Relaxed crystal structures

LiRh2Si2 (P4/mbm), relaxed in PBEsol:
{"group": "P4/mbm", "cell": {"a": 6.969, "c": 2.73}, "sites": [["Li", "2a", 0, 0, 0], ["Rh", "4h", 0.1492, 0.6492, 0.5], ["Si", "4g", 0.3539, 0.8539, 0]]}

LiTh2Si2 (P4/mbm), relaxed in r2SCAN:
{"group": "P4/mbm", "cell": {"a": 7.381, "c": 4.304}, "sites": [["Li", "2a", 0, 0, 0], ["Th", "4h", 0.1814, 0.6814, 0.5], ["Si", "4g", 0.3854, 0.8854, 0]]}

Pr3Si2 (P4/mbm), relaxed in r2SCAN:
{"group": "P4/mbm", "cell": {"a": 7.865, "c": 4.402}, "sites": [["Pr", "2a", 0, 0, 0], ["Pr", "4h", 0.1767, 0.6767, 0.5], ["Si", "4g", 0.3903, 0.8903, 0]]}
